Relaxed structures: FrAu2As

In FrAu2As, one As atom in 8 was replaced by Si or Sn. All runs used one cell of 32 atoms, in which the atoms and the lattice relaxed.

FrAu2As (P21/m), relaxed in PBEsol:
{"group": "P2_1/m", "cell": {"a": 4.73, "b": 7.579, "c": 7.747, "beta": 107.77}, "sites": [["As", "2e", 0.1052, 0.25, 0.2099], ["Au", "2a", 0, 0, 0], ["Au", "2e", 0.3543, 0.75, 0.7091], ["Fr", "2e", 0.3618, 0.25, 0.7236]]}

Si substituting for As in FrAu2As (P21/m), 1 in 8, relaxed in PBEsol:
32
Lattice="7.0985 -7.4269 0 2.3618 7.4227 7.5407 -2.3618 -7.4227 7.5407" pbc="T T T"
Fr 4.724 -5.369 1.903
Au 2.368 -2.131 1.884
As 0.011 -1.524 1.87
Au 2.366 -7.375 3.755
Au 7.088 -7.4 3.767
Au 4.725 -0.011 3.758
Fr 4.718 -9.46 5.656
Si 2.358 -5.948 5.656
As 7.047 -5.845 5.656
Au 0.112 -5.301 5.656
Au 4.611 -5.313 5.656
Fr 2.353 -2.114 5.656
Fr 7.093 -2.073 5.656
As 4.719 1.532 5.656
Au 2.336 2.033 5.656
Au -2.346 -7.38 7.528
Au 7.088 -7.4 7.544
Au 2.366 -7.375 7.556
Au 4.725 -0.011 7.553
Au 4.751 -9.558 9.439
As 2.379 -9.013 9.434
Fr 4.724 -5.369 9.408
Fr 0.013 -5.348 9.411
Au 2.368 -2.131 9.427
Au 7.113 -2.135 9.413
As 4.741 -1.59 9.418
As 0.011 -1.524 9.441
Fr 2.374 2.075 9.441
Au 0.016 0.043 11.324
As 7.132 -5.809 13.196
Au 4.739 -5.377 13.196
Fr 2.386 -2.051 13.196

Si substituting for As in FrAu2As (P21/m), 1 in 8, relaxed in r2SCAN:
32
Lattice="7.1418 -7.5542 0 2.3772 7.5509 7.6423 -2.3772 -7.5509 7.6423" pbc="T T T"
Fr 4.753 -5.432 1.925
Au 2.387 -2.131 1.91
As 0.017 -1.507 1.889
Au 2.374 -7.516 3.806
Au 7.136 -7.524 3.816
Au 4.754 -0.016 3.813
Fr 4.747 -9.646 5.732
Si 2.365 -6.108 5.732
As 7.089 -5.98 5.732
Au 4.625 -5.456 5.732
Au 0.115 -5.436 5.732
Fr 2.362 -2.186 5.732
Fr 7.145 -2.14 5.732
As 4.743 1.522 5.732
Au 2.347 2.044 5.732
Au -2.359 -7.497 7.627
Au 7.136 -7.524 7.648
Au 2.374 -7.516 7.658
Au 4.754 -0.016 7.651
Fr 0.015 -5.391 9.543
Fr 4.753 -5.432 9.538
Au 7.165 -2.132 9.536
As 4.776 -1.594 9.533
Au 4.788 -9.683 9.57
As 2.399 -9.145 9.572
Au 2.387 -2.131 9.553
As 0.017 -1.507 9.574
Fr 2.393 2.16 9.563
Au 0.018 0.054 11.479
As 7.164 -5.932 13.374
Au 4.758 -5.491 13.374
Fr 2.393 -2.131 13.374

Sn substituting for As in FrAu2As (P21/m), 1 in 8, relaxed in PBEsol:
32
Lattice="7.0909 -7.5567 0 2.4148 7.6058 7.3378 -2.4148 -7.6058 7.3378" pbc="T T T"
As 0.008 -1.372 1.71
Au 2.401 -1.914 1.781
Fr 4.584 -5.592 1.865
As 4.755 -1.973 2.527
Au 0.102 0.105 3.657
Au 4.721 -0.028 3.995
Fr 4.879 -9.561 5.503
Sn 2.331 -6.683 5.503
As 7.117 -5.851 5.503
Au 0.018 -5.509 5.503
Au 4.67 -5.549 5.503
Fr 2.275 -2.407 5.503
Fr 7.277 -2.122 5.503
As 4.739 1.909 5.503
Au 2.358 2.333 5.503
Au 4.721 -0.028 7.011
Au 4.647 -14.916 7.212
Au 0.102 0.105 7.349
Au 2.312 -8.196 7.713
As 4.755 -1.973 8.48
Fr 4.584 -5.592 9.141
Fr 0.058 -5.409 9.142
Au 4.704 -9.476 9.152
Au 2.401 -1.914 9.225
Au 7.119 -1.87 9.192
Fr 2.473 2.197 9.203
As 0.008 -1.372 9.297
Au 4.727 -0.59 10.631
Au 7.062 -7.31 11.133
As 7.057 -5.56 12.841
Au 4.677 -5.14 12.841
Fr 2.227 -2.042 12.841

Sn substituting for As in FrAu2As (P21/m), 1 in 8, relaxed in r2SCAN (doubtful: this method may have relaxed the cell to another structure than the given one):
32
Lattice="7.1927 -7.5828 0 2.4086 7.5938 7.642 -2.4086 -7.5938 7.642" pbc="T T T"
Fr 4.744 -5.522 1.941
Au 2.4 -2.118 1.942
As 0.02 -1.477 1.892
Au 0.037 0.034 3.834
Au 4.8 0.015 3.966
Fr 4.834 -9.683 5.732
Sn 2.377 -6.193 5.732
As 7.23 -5.985 5.732
Au 4.837 -5.353 5.732
Au -0.076 -5.333 5.732
Fr 2.381 -2.163 5.732
Fr 7.226 -2.153 5.732
As 4.786 1.721 5.732
Au 2.393 2.196 5.732
Au 4.8 0.015 7.497
Au 0.037 0.034 7.629
Au 2.373 -7.867 7.799
As 4.82 -1.689 9.257
Fr 4.744 -5.522 9.522
Fr 0.034 -5.443 9.526
Au 2.4 -2.118 9.521
Au 7.243 -2.115 9.506
Au 4.835 -9.709 9.599
As 0.02 -1.477 9.571
Fr 2.442 2.151 9.579
As 2.411 -9.283 9.848
Au 4.782 -0.273 11.306
Au 7.169 -7.523 11.494
As 7.127 -5.936 13.374
Au 4.764 -5.368 13.374
Fr 2.336 -2.074 13.374
Au 7.169 -7.523 15.253

Sn substituting for As in FrAu2As (P21/m), 1 in 8, relaxed in HSE06 (doubtful: this method may have relaxed the cell to another structure than the given one):
32
Lattice="7.2375 -7.6567 0 2.4126 7.6577 7.7585 -2.4126 -7.6577 7.7585" pbc="T T T"
As 0.011 -1.469 1.939
Fr 4.791 -5.53 1.98
Au 2.406 -2.079 1.965
Au 0.029 0.034 3.896
Au 4.828 -0.001 3.952
Fr 4.89 -9.848 5.819
Sn 2.404 -6.102 5.819
As 7.294 -6.079 5.819
Au -0.108 -5.438 5.819
Au 4.914 -5.43 5.819
Fr 7.237 -2.204 5.819
Fr 2.409 -2.132 5.819
As 4.818 1.604 5.819
Au 2.431 2.117 5.819
Au 0.029 0.034 7.742
Au 4.828 -0.001 7.686
Au 2.408 -7.922 7.776
As 4.836 -1.618 9.537
Au 4.854 -9.736 9.721
Fr 0.033 -5.479 9.657
Fr 4.791 -5.53 9.658
Au 2.406 -2.079 9.673
Au 7.267 -2.078 9.675
As 0.011 -1.469 9.699
Fr 2.446 2.178 9.739
As 2.423 -9.275 9.859
Au 4.821 -0.264 11.621
Au 7.209 -7.629 11.658
As 7.161 -6.082 13.577
Au 4.789 -5.538 13.577
Fr 2.335 -2.178 13.577
Au 7.209 -7.629 15.496
